Relaxed crystal structures

ScGeTe3 (P21/m), relaxed in r2SCAN+D4:
{"group": "P2_1/m", "cell": {"a": 7.324, "b": 3.958, "c": 10.328, "beta": 92.19}, "sites": [["Sc", "2e", 0.0721, 0.25, 0.3341], ["Ge", "2e", 0.4128, 0.25, 0.716], ["Te", "2e", 0.0941, 0.25, 0.8376], ["Te", "2e", 0.392, 0.25, 0.163], ["Te", "2e", 0.7534, 0.25, 0.493]]}

GeSbTe3 (R3m), relaxed in r2SCAN+D4:
{"group": "R3m", "cell": {"a": 4.108, "c": 31.115}, "sites": [["Sb", "3a", 0, 0, 0.4021], ["Ge", "3a", 0, 0, 0.6075], ["Te", "3a", 0, 0, 0.0064], ["Te", "3a", 0, 0, 0.7937], ["Te", "3a", 0, 0, 0.2265]]}

AuSbTe3 (R3m), relaxed in r2SCAN+D4:
{"group": "R3m", "cell": {"a": 4.251, "c": 26.741}, "sites": [["Sb", "3a", 0, 0, 0.4014], ["Au", "3a", 0, 0, 0.6027], ["Te", "3a", 0, 0, -0.0051], ["Te", "3a", 0, 0, 0.8004], ["Te", "3a", 0, 0, 0.2169]]}

BiAuTe3 (R3m), relaxed in r2SCAN+D4:
{"group": "R3m", "cell": {"a": 4.291, "c": 27.203}, "sites": [["Bi", "3a", 0, 0, 0.4088], ["Au", "3a", 0, 0, 0.6086], ["Te", "3a", 0, 0, -0.0001], ["Te", "3a", 0, 0, 0.8097], ["Te", "3a", 0, 0, 0.2249]]}

AgSbTe3 (R3m), relaxed in r2SCAN+D4:
{"group": "R3m", "cell": {"a": 4.276, "c": 26.772}, "sites": [["Sb", "3a", 0, 0, 0.4017], ["Ag", "3a", 0, 0, 0.6028], ["Te", "3a", 0, 0, -0.0043], ["Te", "3a", 0, 0, 0.7998], ["Te", "3a", 0, 0, 0.2158]]}

AgGeTe3 (R3m), relaxed in r2SCAN+D4:
{"group": "R3m", "cell": {"a": 4.166, "c": 25.967}, "sites": [["Ge", "3a", 0, 0, 0.4017], ["Ag", "3a", 0, 0, 0.6045], ["Te", "3a", 0, 0, 0], ["Te", "3a", 0, 0, 0.7938], ["Te", "3a", 0, 0, 0.2134]]}

CdGeTe3 (R3m), relaxed in r2SCAN+D4:
{"group": "R3m", "cell": {"a": 4.206, "c": 27.083}, "sites": [["Ge", "3a", 0, 0, 0.4017], ["Cd", "3a", 0, 0, 0.6018], ["Te", "3a", 0, 0, 0.0017], ["Te", "3a", 0, 0, 0.7897], ["Te", "3a", 0, 0, 0.2097]]}

AgSbTe3 (R-3m), relaxed in r2SCAN+D4:
{"group": "R-3m", "cell": {"a": 4.247, "c": 55.777}, "sites": [["Ag", "6c", 0, 0, 0.046], ["Sb", "6c", 0, 0, 0.4426], ["Te", "6c", 0, 0, 0.7406], ["Te", "6c", 0, 0, 0.1398], ["Te", "6c", 0, 0, 0.3515]]}

AgSbTe3 (R-3m), relaxed in r2SCAN+D4:
{"group": "R-3m", "cell": {"a": 4.286, "c": 53.619}, "sites": [["Ag", "3a", 0, 0, 0], ["Ag", "3b", 0, 0, 0.5], ["Sb", "6c", 0, 0, 0.1012], ["Te", "6c", 0, 0, 0.8034], ["Te", "6c", 0, 0, 0.4021], ["Te", "6c", 0, 0, 0.6931]]}

TiNbTe3 (Cm), relaxed in r2SCAN+rVV10:
{"group": "Cm", "cell": {"a": 20.304, "b": 3.771, "c": 6.676, "beta": 92.82}, "sites": [["Ti", "2a", 0, 0, 0], ["Ti", "2a", 0.4946, 0, 0.5983], ["Nb", "2a", 0.1724, 0, 0.1406], ["Nb", "2a", 0.6666, 0, 0.5047], ["Te", "2a", 0.0697, 0, 0.3943], ["Te", "2a", 0.2391, 0, 0.7507], ["Te", "2a", 0.4303, 0, 0.2039], ["Te", "2a", 0.5967, 0, 0.8909], ["Te", "2a", 0.7681, 0, 0.2426], ["Te", "2a", 0.9053, 0, 0.6996]]}

AuSbTe3 (R-3m), relaxed in r2SCAN+D4:
{"group": "R-3m", "cell": {"a": 4.251, "c": 53.676}, "sites": [["Au", "3a", 0, 0, 0], ["Au", "3b", 0, 0, 0.5], ["Sb", "6c", 0, 0, 0.1018], ["Te", "6c", 0, 0, 0.8044], ["Te", "6c", 0, 0, 0.4022], ["Te", "6c", 0, 0, 0.6933]]}

CuSbTe3 (R3m), relaxed in r2SCAN+D4:
{"group": "R3m", "cell": {"a": 4.126, "c": 26.841}, "sites": [["Sb", "3a", 0, 0, 0.4017], ["Cu", "3a", 0, 0, 0.6034], ["Te", "3a", 0, 0, -0.0076], ["Te", "3a", 0, 0, 0.8023], ["Te", "3a", 0, 0, 0.223]]}

GeSiTe3 (R3m), relaxed in r2SCAN+rVV10:
{"group": "R3m", "cell": {"a": 3.923, "c": 30.899}, "sites": [["Si", "3a", 0, 0, 0.3923], ["Ge", "3a", 0, 0, 0.6017], ["Te", "3a", 0, 0, 0.0073], ["Te", "3a", 0, 0, 0.775], ["Te", "3a", 0, 0, 0.219]]}

AgSiTe3 (P-31m), relaxed in r2SCAN+D4:
{"group": "P-31m", "cell": {"a": 7.094, "c": 6.291}, "sites": [["Ag", "2c", "1/3", "2/3", 0], ["Si", "2e", 0, 0, 0.181], ["Te", "6k", 0.3422, 0, 0.2838]]}

CdSiTe3 (P-31m), relaxed in r2SCAN+D4:
{"group": "P-31m", "cell": {"a": 6.993, "c": 7.179}, "sites": [["Cd", "2c", "1/3", "2/3", 0], ["Si", "2e", 0, 0, 0.1622], ["Te", "6k", 0.3401, 0, 0.2692]]}

AgSbTe3 (R-3m), relaxed in r2SCAN+rVV10:
{"group": "R-3m", "cell": {"a": 4.245, "c": 54.974}, "sites": [["Ag", "6c", 0, 0, 0.6966], ["Sb", "6c", 0, 0, 0.7967], ["Te", "3a", 0, 0, 0], ["Te", "3b", 0, 0, 0.5], ["Te", "6c", 0, 0, 0.3877], ["Te", "6c", 0, 0, 0.0984]]}

AgSbTe3 (R-3m), relaxed in r2SCAN+rVV10:
{"group": "R-3m", "cell": {"a": 4.303, "c": 52.811}, "sites": [["Sb", "3a", 0, 0, 0], ["Sb", "3b", 0, 0, 0.5], ["Ag", "6c", 0, 0, 0.1006], ["Te", "6c", 0, 0, 0.7988], ["Te", "6c", 0, 0, 0.7006], ["Te", "6c", 0, 0, 0.4068]]}

PtSbTe3 (R-3m), relaxed in r2SCAN+D4:
{"group": "R-3m", "cell": {"a": 4.117, "c": 56.108}, "sites": [["Pt", "3a", 0, 0, 0], ["Pt", "3b", 0, 0, 0.5], ["Sb", "6c", 0, 0, 0.1037], ["Te", "6c", 0, 0, 0.8083], ["Te", "6c", 0, 0, 0.4053], ["Te", "6c", 0, 0, 0.6904]]}

AgBiTe3 (R-3m), relaxed in r2SCAN+D4:
{"group": "R-3m", "cell": {"a": 4.347, "c": 54.13}, "sites": [["Ag", "3a", 0, 0, 0], ["Ag", "3b", 0, 0, 0.5], ["Bi", "6c", 0, 0, 0.1009], ["Te", "6c", 0, 0, 0.8038], ["Te", "6c", 0, 0, 0.4008], ["Te", "6c", 0, 0, 0.6919]]}
